Relaxed surfaces of ZnO (P63/mmc)

Miller indices refer to the conventional cell with roughly a = 3.4 Å, c = 4.5 Å. A slab's termination, or an adsorbate's site, needn't be the most stable one. Unless it was free, the lattice is the bulk crystal's, which may come from another functional.

A (0001) slab (6 O and 6 Zn atoms), relaxed in r2SCAN with the first 4 atoms held:
12
Lattice="3.4168 0 0 -1.7084 2.959 0 0 0 25.1337" pbc="T T F"
Zn 1.708 0.986 11.447
O 0 1.973 11.447
O 1.708 0.986 13.686
Zn 0 1.973 13.686
Zn 1.708 0.986 7.015
O 0 1.973 6.961
O 1.708 0.986 9.212
Zn 0 1.973 9.198
Zn 1.708 0.986 15.936
O 0 1.973 15.921
Zn 0 1.973 18.119
O 1.708 0.986 18.173
